Relaxed structures from a DFT study of interstitial N at the coincidence interface of RuAl(110) with Si-terminated 3C-SiC(111)

They can include metastable forms and reference structures, such as a clean host or a free molecule. Learned potentials proposed many of the starting structures, and made any amorphous part.

A periodic cell (Al78C80NRu78Si80), relaxed in r2SCAN with the first 66 atoms held:
317
Lattice="-8.9482 8.4365 0 -5.9655 -12.6547 0 -0.5415 -0.1772 22.9711" pbc="T T T"
Si -8.289 -10.577 20.204
Si -5.266 -9.76 20.234
Si -10.53 -8.459 20.198
Si -4.512 -6.818 20.2
Si -12.781 -6.377 20.186
Si -9.772 -5.571 20.23
Si -6.78 -4.674 20.187
Si -14.988 -4.277 20.176
Si -3.815 -3.89 20.176
Si -11.979 -3.455 20.225
Si -9.026 -2.583 20.207
Si -6.049 -1.75 20.206
Si -3.044 -0.958 20.249
Si -11.249 -0.465 20.199
Si -8.294 0.38 20.213
Si -5.274 1.254 20.211
Si -10.504 2.497 20.154
Si -7.533 3.328 20.23
Si -9.776 5.386 20.202
Si -7.515 -7.658 20.253
C -7.003 -9.369 20.807
C -9.242 -7.257 20.842
C -3.278 -5.556 20.793
C -11.516 -5.171 20.834
C -8.513 -4.281 20.769
C -5.529 -3.414 20.829
C -2.553 -2.675 20.818
C -10.742 -2.168 20.755
C -12.961 -0.067 20.777
C -10.011 0.809 20.804
C -7.011 1.589 20.839
C -9.258 3.713 20.79
C -6.299 4.602 20.774
C -8.579 6.693 20.828
C -6.235 -6.356 20.936
C -13.73 -3.068 20.883
C -7.768 -1.312 20.882
C -4.812 -0.457 20.858
C -1.851 0.372 20.894
C -4.04 2.533 20.858
Ru -6.372 -0.106 22.499
Ru -6.388 -4.475 22.636
Ru -15.377 -4.432 22.608
Ru -3.488 -0.151 22.619
Ru -9.481 -8.559 22.699
Ru -6.478 -8.618 22.744
Ru -3.326 -4.41 22.695
Ru -9.369 -4.341 22.678
Ru -9.439 -0.077 22.74
Al -11.008 1.851 22.734
Al -10.937 -6.439 22.801
Ru -12.351 -4.352 22.76
Al -4.968 -2.362 22.795
Al -2.024 -2.256 22.817
Al -10.909 -2.214 22.808
Al -7.884 -2.237 22.832
Al -7.847 1.945 22.787
Ru -6.439 4.141 22.818
Al -7.944 6.161 22.79
Al -7.885 -10.7 22.891
Al -7.975 -6.51 22.857
Al -4.991 -6.472 22.894
Al -13.923 -2.303 22.874
Ru -12.575 -0.149 22.872
Al -4.851 2.02 22.853
Ru -9.382 3.953 22.886
Al -7.372 -4.197 1.828
Al -4.39 -4.217 1.833
Ru -5.881 -2.102 1.835
Al -4.425 0.004 1.845
Ru -5.879 2.11 1.849
Ru -8.903 2.16 1.82
Ru -8.886 6.306 1.831
Ru -5.906 -10.562 1.903
Al -10.322 -8.427 1.902
Al -7.415 -8.423 1.858
Ru -11.86 -6.32 1.892
Ru -8.899 -6.285 1.888
Ru -5.919 -6.316 1.928
Al -13.359 -4.216 1.893
Al -10.402 -4.184 1.907
Ru -11.871 -2.072 1.883
Ru -8.87 -2.101 1.855
Ru -2.936 -2.079 1.861
Al -10.332 0.005 1.903
Al -7.376 0.013 1.857
Al -1.399 -0.013 1.881
Ru -11.871 2.087 1.901
Ru -2.896 2.081 1.901
Al -10.457 4.236 1.95
Al -4.48 -8.436 1.979
Al -7.354 4.228 1.982
Al -7.372 -10.573 4.023
Ru -8.864 -8.454 3.978
Ru -5.925 -8.451 4.013
Al -10.372 -6.336 4.004
Al -7.403 -6.328 4.009
Al -4.415 -6.339 4.037
Ru -14.847 -4.242 3.983
Ru -11.878 -4.227 3.987
Ru -8.878 -4.212 3.966
Ru -5.895 -4.216 3.957
Ru -2.953 -4.225 4
Al -13.361 -2.114 4.012
Al -10.383 -2.105 3.99
Al -7.389 -2.107 3.98
Al -4.405 -2.11 3.998
Al -1.434 -2.123 3.989
Ru -11.869 0.006 4.01
Ru -8.881 0.008 3.971
Ru -5.902 -0.009 3.954
Ru -2.917 -0.02 3.976
Al -10.381 2.109 4.003
Al -7.417 2.106 3.966
Al -4.408 2.093 3.993
Ru -8.907 4.21 3.991
Ru -5.885 4.202 3.985
Al -7.405 6.308 3.986
Al -10.381 -4.236 6.046
Ru -5.88 -10.574 6.142
Al -10.37 -8.472 6.051
Al -7.374 -8.479 6.089
Al -4.423 -8.444 6.112
Ru -11.882 -6.354 6.09
Ru -8.866 -6.352 6.101
Ru -5.92 -6.35 6.145
Al -13.365 -4.242 6.088
Al -7.398 -4.229 6.056
Al -4.421 -4.244 6.11
Ru -11.884 -2.109 6.124
Ru -8.902 -2.119 6.087
Ru -5.897 -2.141 6.098
Ru -2.909 -2.143 6.143
Al -10.389 -0.009 6.097
Al -7.4 -0.024 6.07
Al -4.412 -0.039 6.062
Al -1.422 -0.034 6.09
Ru -11.875 2.107 6.149
Ru -8.91 2.096 6.12
Ru -5.926 2.074 6.066
Ru -2.909 2.053 6.092
Al -10.39 4.196 6.103
Al -7.413 4.188 6.052
Ru -8.897 6.298 6.119
Ru -8.866 -8.5 8.117
Al -10.363 -6.386 8.143
Ru -8.913 -4.263 8.141
Al -7.413 -2.156 8.148
Al -4.451 2.016 8.093
Ru -5.936 4.177 8.122
Al -7.357 -10.605 8.197
Ru -14.854 -4.284 8.202
Ru -11.855 -4.26 8.165
Ru -5.946 -4.296 8.194
Al -4.41 -2.193 8.239
Al -10.427 -2.107 8.195
Ru -5.889 -0.08 8.151
Ru -2.927 -0.106 8.219
Ru -11.895 0.041 8.239
Ru -8.899 -0.018 8.187
Al -7.409 2.06 8.189
Ru -8.874 4.199 8.212
Al -7.408 6.302 8.228
Ru -5.909 -8.435 8.252
Al -7.434 -6.38 8.299
Al -4.438 -6.344 8.301
Ru -2.911 -4.244 8.257
Al -1.412 -2.165 8.319
Al -13.338 -2.123 8.286
Al -10.369 2.095 8.305
Al -10.346 -8.776 9.979
Al -7.464 -8.561 10.2
Al -4.499 -4.26 10.152
Al -13.274 -4.158 10.181
Al -10.352 -4.176 10.192
Al -7.547 -4.235 10.189
Al -7.349 -0.09 10.195
Al -1.417 -0.091 10.231
Al -10.413 0.047 10.227
Ru -2.904 1.93 10.239
Al -10.265 4.16 10.214
Al -7.362 4.174 10.175
Al -4.452 -8.489 10.281
Ru -11.883 -6.355 10.317
Ru -5.977 -2.188 10.284
Ru -8.916 -2.116 10.254
Al -4.457 -0.184 10.274
Ru -5.851 1.94 10.289
Ru -5.906 -10.623 10.395
Ru -9.092 -6.393 10.418
Ru -11.802 -2.1 10.453
Ru -8.786 2.015 10.512
Ru -11.962 2.159 10.626
Ru -8.817 6.373 10.649
Ru -6.074 -6.292 10.764
Ru -2.899 -2.322 10.836
N -10.594 -7.572 11.277
Si -10.399 2.42 12.526
Si -8.327 -10.495 12.55
Si -5.361 -9.762 12.594
Si -4.521 -6.808 12.595
Si -12.743 -6.359 12.578
Si -9.691 -5.506 12.642
Si -15.002 -4.125 12.611
Si -3.843 -3.757 12.646
Si -11.99 -3.288 12.629
Si -9.026 -2.515 12.615
Si -6.059 -1.628 12.583
Si -11.313 -0.558 12.647
Si -5.353 1.364 12.599
Si -7.576 3.293 12.647
Si -9.79 5.465 12.639
Si -7.625 -7.532 12.67
Si -6.76 -4.599 12.676
Si -3.108 -0.749 12.681
Si -8.329 0.509 12.653
Si -10.56 -8.302 12.849
C -3.277 -5.491 13.12
C -6.28 -6.328 13.205
C -11.488 -5.052 13.201
C -2.572 -2.495 13.197
C -8.532 6.774 13.165
C -7.082 -9.249 13.262
C -8.493 -4.203 13.296
C -5.537 -3.34 13.296
C -13.734 -2.962 13.336
C -7.784 -1.222 13.265
C -4.829 -0.349 13.278
C -13.041 -0.055 13.268
C -1.83 0.464 13.272
C -10.073 0.762 13.314
C -4.086 2.605 13.289
C -9.308 3.783 13.281
C -6.369 4.626 13.336
C -10.722 -2.152 13.402
C -7.057 1.678 13.385
C -9.262 -7.137 13.471
Si -3.297 -5.524 15.099
Si -11.51 -5.076 15.135
Si -2.59 -2.528 15.149
Si -8.54 6.733 15.132
Si -7.065 -9.279 15.161
Si -6.287 -6.351 15.162
Si -8.518 -4.223 15.183
Si -5.551 -3.371 15.172
Si -13.754 -2.969 15.19
Si -10.754 -2.138 15.23
Si -7.788 -1.255 15.164
Si -4.821 -0.394 15.166
Si -13.023 -0.042 15.158
Si -1.829 0.433 15.162
Si -10.04 0.795 15.18
Si -7.048 1.678 15.22
Si -4.067 2.545 15.188
Si -9.3 3.772 15.161
Si -6.333 4.622 15.201
Si -9.269 -7.169 15.284
C -5.031 -5.089 15.736
C -11.041 4.202 15.74
C -6.547 -10.975 15.794
C -5.799 -8.039 15.79
C -11.037 -6.761 15.816
C -7.999 -5.91 15.831
C -13.258 -4.676 15.771
C -10.258 -3.841 15.822
C -7.274 -2.957 15.799
C -4.305 -2.104 15.778
C -12.504 -1.718 15.819
C -1.331 -1.283 15.756
C -9.51 -0.872 15.83
C -6.539 -0.013 15.83
C -3.558 0.84 15.804
C -11.778 1.234 15.766
C -8.801 2.082 15.8
C -5.802 2.942 15.83
C -8.067 5.044 15.791
C -8.773 -8.875 15.852
Si -6.545 -10.987 17.683
Si -8.774 -8.882 17.724
Si -5.79 -8.056 17.696
Si -11.033 -6.777 17.697
Si -8.011 -5.935 17.713
Si -5.038 -5.105 17.653
Si -13.257 -4.68 17.67
Si -10.265 -3.842 17.708
Si -7.279 -2.975 17.686
Si -4.305 -2.135 17.68
Si -12.5 -1.725 17.698
Si -1.33 -1.306 17.676
Si -9.515 -0.874 17.696
Si -6.539 -0.02 17.707
Si -3.558 0.821 17.697
Si -11.767 1.221 17.663
Si -8.782 2.07 17.682
Si -5.794 2.934 17.7
Si -11.032 4.182 17.654
Si -8.052 5.02 17.686
C -8.273 -10.587 18.328
C -5.283 -9.758 18.321
C -10.513 -8.461 18.311
C -7.506 -7.622 18.347
C -4.547 -6.788 18.3
C -12.779 -6.367 18.304
C -9.763 -5.537 18.331
C -6.759 -4.677 18.3
C -15.004 -4.254 18.29
C -3.811 -3.835 18.274
C -12.012 -3.432 18.315
C -9.003 -2.57 18.317
C -6.031 -1.717 18.322
C -3.062 -0.883 18.331
C -11.25 -0.46 18.294
C -8.272 0.382 18.323
C -5.282 1.243 18.328
C -10.523 2.486 18.27
C -7.532 3.323 18.314
C -9.784 5.435 18.292

A periodic cell (Al78C80NRu78Si80), relaxed in r2SCAN with the first 66 atoms held:
317
Lattice="-8.9482 8.4365 0 -5.9655 -12.6547 0 -0.5415 -0.1772 22.9711" pbc="T T T"
Si -8.289 -10.577 20.204
Si -5.266 -9.76 20.234
Si -10.53 -8.459 20.198
Si -4.512 -6.818 20.2
Si -12.781 -6.377 20.186
Si -9.772 -5.571 20.23
Si -6.78 -4.674 20.187
Si -14.988 -4.277 20.176
Si -3.815 -3.89 20.176
Si -11.979 -3.455 20.225
Si -9.026 -2.583 20.207
Si -6.049 -1.75 20.206
Si -3.044 -0.958 20.249
Si -11.249 -0.465 20.199
Si -8.294 0.38 20.213
Si -5.274 1.254 20.211
Si -10.504 2.497 20.154
Si -7.533 3.328 20.23
Si -9.776 5.386 20.202
Si -7.515 -7.658 20.253
C -7.003 -9.369 20.807
C -9.242 -7.257 20.842
C -3.278 -5.556 20.793
C -11.516 -5.171 20.834
C -8.513 -4.281 20.769
C -5.529 -3.414 20.829
C -2.553 -2.675 20.818
C -10.742 -2.168 20.755
C -12.961 -0.067 20.777
C -10.011 0.809 20.804
C -7.011 1.589 20.839
C -9.258 3.713 20.79
C -6.299 4.602 20.774
C -8.579 6.693 20.828
C -6.235 -6.356 20.936
C -13.73 -3.068 20.883
C -7.768 -1.312 20.882
C -4.812 -0.457 20.858
C -1.851 0.372 20.894
C -4.04 2.533 20.858
Ru -6.372 -0.106 22.499
Ru -6.388 -4.475 22.636
Ru -15.377 -4.432 22.608
Ru -3.488 -0.151 22.619
Ru -9.481 -8.559 22.699
Ru -6.478 -8.618 22.744
Ru -3.326 -4.41 22.695
Ru -9.369 -4.341 22.678
Ru -9.439 -0.077 22.74
Al -11.008 1.851 22.734
Al -10.937 -6.439 22.801
Ru -12.351 -4.352 22.76
Al -4.968 -2.362 22.795
Al -2.024 -2.256 22.817
Al -10.909 -2.214 22.808
Al -7.884 -2.237 22.832
Al -7.847 1.945 22.787
Ru -6.439 4.141 22.818
Al -7.944 6.161 22.79
Al -7.885 -10.7 22.891
Al -7.975 -6.51 22.857
Al -4.991 -6.472 22.894
Al -13.923 -2.303 22.874
Ru -12.575 -0.149 22.872
Al -4.851 2.02 22.853
Ru -9.382 3.953 22.886
Al -7.362 -4.176 1.824
Al -4.381 -4.196 1.83
Ru -5.872 -2.076 1.83
Al -4.414 0.027 1.843
Ru -5.872 2.137 1.849
Ru -8.893 2.189 1.819
Ru -8.879 6.329 1.831
Ru -5.896 -10.539 1.905
Al -10.315 -8.403 1.9
Al -7.408 -8.403 1.857
Ru -11.854 -6.296 1.89
Ru -8.892 -6.262 1.881
Ru -5.91 -6.295 1.924
Al -13.351 -4.196 1.895
Al -10.397 -4.162 1.905
Ru -11.865 -2.051 1.883
Ru -8.863 -2.077 1.853
Ru -2.926 -2.055 1.858
Al -10.322 0.028 1.9
Al -7.367 0.035 1.853
Al -1.388 0.008 1.883
Ru -11.856 2.114 1.896
Ru -2.889 2.104 1.899
Al -10.442 4.264 1.948
Al -4.468 -8.412 1.977
Al -7.345 4.256 1.984
Ru -5.873 -4.172 3.947
Ru -5.881 0.04 3.948
Al -7.355 -10.527 4.017
Ru -8.853 -8.411 3.976
Ru -5.906 -8.408 4.006
Al -10.364 -6.289 3.993
Al -7.388 -6.285 3.994
Al -4.381 -6.294 4.016
Ru -14.828 -4.199 3.987
Ru -11.865 -4.184 3.991
Ru -8.863 -4.167 3.955
Ru -2.924 -4.179 3.993
Al -13.34 -2.07 4.021
Al -10.368 -2.062 3.982
Al -7.371 -2.06 3.965
Al -4.381 -2.065 3.99
Al -1.407 -2.078 3.988
Ru -11.844 0.046 4.005
Ru -2.894 0.028 3.978
Ru -8.862 0.055 3.966
Al -4.392 2.14 3.992
Al -10.353 2.152 4.008
Al -7.399 2.152 3.971
Ru -5.868 4.249 3.99
Ru -8.885 4.253 3.998
Al -7.393 6.351 3.983
Al -10.345 -4.172 6.044
Al -7.374 -4.164 6.024
Ru -5.867 -10.522 6.136
Al -10.355 -8.4 6.063
Al -7.361 -8.408 6.079
Al -4.385 -8.394 6.091
Ru -11.871 -6.279 6.084
Ru -8.853 -6.287 6.07
Ru -5.869 -6.286 6.098
Al -13.346 -4.173 6.104
Al -4.377 -4.167 6.089
Ru -11.838 -2.054 6.133
Ru -5.872 -2.059 6.069
Ru -2.866 -2.072 6.132
Ru -8.879 -2.047 6.072
Al -4.376 0.031 6.058
Al -1.393 0.027 6.102
Al -10.355 0.061 6.091
Al -7.374 0.052 6.065
Ru -5.902 2.148 6.07
Ru -2.882 2.123 6.085
Ru -11.84 2.171 6.142
Ru -8.869 2.171 6.14
Al -10.356 4.26 6.11
Al -7.372 4.257 6.072
Ru -8.86 6.354 6.137
Ru -8.851 -8.421 8.139
Al -10.338 -6.291 8.101
Ru -8.857 -4.155 8.121
Ru -5.905 -4.17 8.132
Al -7.39 -2.036 8.108
Ru -5.84 0.035 8.139
Al -4.408 2.149 8.074
Al -7.368 -10.568 8.214
Ru -5.874 -8.4 8.187
Al -7.366 -6.3 8.152
Ru -14.822 -4.223 8.235
Ru -11.802 -4.161 8.158
Ru -2.866 -4.156 8.246
Al -4.368 -2.096 8.19
Al -10.348 -2.004 8.236
Ru -2.898 -0.012 8.227
Ru -11.851 0.112 8.221
Ru -8.854 0.093 8.187
Al -7.335 2.168 8.244
Ru -8.825 4.296 8.238
Ru -5.886 4.285 8.169
Al -4.415 -6.267 8.261
Al -13.294 -2.06 8.256
Al -1.387 -2.076 8.334
Al -10.338 2.186 8.315
Al -7.345 6.399 8.287
Al -7.382 -8.696 10.123
Al -10.327 -8.343 10.121
Al -4.479 -4.124 10.119
Al -4.438 -8.398 10.246
Al -13.194 -4.118 10.173
Al -7.434 -4.095 10.156
Al -10.275 -3.971 10.195
Ru -5.95 -2.053 10.229
Al -10.384 0.125 10.226
Al -7.241 0.108 10.178
Al -10.229 4.221 10.219
Al -7.298 4.301 10.22
Ru -8.986 -6.152 10.259
Ru -8.781 -1.977 10.315
Al -4.406 -0.137 10.269
Al -1.461 0.049 10.253
Ru -5.649 2.128 10.327
Ru -3.04 2.066 10.338
Ru -5.829 -10.574 10.358
Ru -11.715 -6.238 10.36
Ru -5.98 -6.184 10.429
Ru -11.802 -2.004 10.442
Ru -8.732 2.109 10.518
Ru -11.933 2.262 10.565
Ru -8.78 6.549 10.777
Ru -2.867 -2.289 10.854
N -7.58 -7.272 11.202
Si -12.737 -6.403 12.545
Si -10.464 2.405 12.523
Si -8.319 -10.545 12.621
Si -5.393 -9.768 12.592
Si -4.665 -6.79 12.597
Si -9.759 -5.573 12.57
Si -15.016 -4.205 12.627
Si -12.011 -3.308 12.612
Si -9.055 -2.565 12.629
Si -6.087 -1.685 12.572
Si -11.353 -0.58 12.628
Si -8.353 0.462 12.647
Si -5.362 1.309 12.636
Si -7.636 3.233 12.609
Si -10.568 -8.535 12.713
Si -6.766 -4.73 12.672
Si -3.868 -3.79 12.653
Si -3.132 -0.785 12.711
Si -9.82 5.428 12.66
Si -7.596 -7.585 12.878
C -3.338 -5.526 13.127
C -11.521 -5.08 13.186
C -2.598 -2.531 13.211
C -6.362 4.555 13.249
C -8.532 6.706 13.167
C -7.089 -9.306 13.34
C -8.53 -4.277 13.258
C -5.574 -3.398 13.281
C -13.764 -2.995 13.302
C -7.811 -1.267 13.263
C -4.858 -0.41 13.29
C -13.079 -0.056 13.25
C -1.832 0.41 13.293
C -10.101 0.741 13.288
C -9.348 3.746 13.285
C -9.351 -7.239 13.368
C -6.319 -6.371 13.438
C -10.75 -2.175 13.393
C -7.077 1.634 13.376
C -4.077 2.475 13.381
Si -3.333 -5.546 15.108
Si -11.531 -5.105 15.121
Si -8.548 6.695 15.13
Si -7.069 -9.323 15.213
Si -9.327 -7.221 15.23
Si -8.547 -4.269 15.161
Si -5.573 -3.411 15.167
Si -13.773 -2.995 15.176
Si -2.608 -2.559 15.162
Si -10.778 -2.163 15.223
Si -7.812 -1.291 15.162
Si -4.839 -0.433 15.177
Si -13.051 -0.055 15.151
Si -1.838 0.395 15.184
Si -10.064 0.772 15.165
Si -7.067 1.644 15.215
Si -4.072 2.489 15.234
Si -9.322 3.742 15.16
Si -6.335 4.579 15.154
Si -6.31 -6.372 15.266
C -11.06 4.173 15.746
C -6.555 -11.017 15.817
C -5.811 -8.077 15.845
C -11.067 -6.794 15.794
C -8.061 -5.954 15.837
C -5.044 -5.101 15.793
C -13.275 -4.703 15.759
C -10.281 -3.868 15.81
C -7.301 -2.995 15.787
C -4.325 -2.139 15.782
C -12.527 -1.739 15.805
C -1.337 -1.321 15.76
C -9.533 -0.895 15.822
C -6.56 -0.046 15.83
C -3.566 0.788 15.833
C -11.797 1.213 15.763
C -8.818 2.054 15.794
C -5.818 2.909 15.826
C -8.068 5.005 15.768
C -8.793 -8.903 15.859
Si -6.55 -11.01 17.697
Si -8.785 -8.894 17.729
Si -5.795 -8.078 17.722
Si -11.048 -6.796 17.685
Si -8.046 -5.957 17.714
Si -5.044 -5.112 17.676
Si -13.267 -4.696 17.665
Si -10.278 -3.859 17.7
Si -7.295 -2.998 17.678
Si -4.316 -2.155 17.684
Si -12.512 -1.74 17.692
Si -1.335 -1.329 17.68
Si -9.529 -0.89 17.691
Si -6.552 -0.04 17.707
Si -3.564 0.795 17.712
Si -11.779 1.206 17.662
Si -8.794 2.052 17.679
Si -5.807 2.917 17.698
Si -11.042 4.164 17.658
Si -8.054 4.999 17.674
C -8.281 -10.602 18.332
C -5.289 -9.78 18.335
C -10.526 -8.476 18.309
C -4.554 -6.8 18.312
C -12.789 -6.383 18.297
C -9.786 -5.552 18.335
C -6.778 -4.696 18.3
C -15.01 -4.275 18.295
C -3.815 -3.845 18.29
C -12.023 -3.446 18.31
C -9.015 -2.585 18.312
C -6.043 -1.736 18.319
C -3.067 -0.905 18.339
C -11.261 -0.475 18.29
C -8.283 0.366 18.322
C -5.292 1.226 18.328
C -10.531 2.471 18.27
C -7.542 3.305 18.312
C -9.786 5.416 18.288
C -7.518 -7.636 18.356
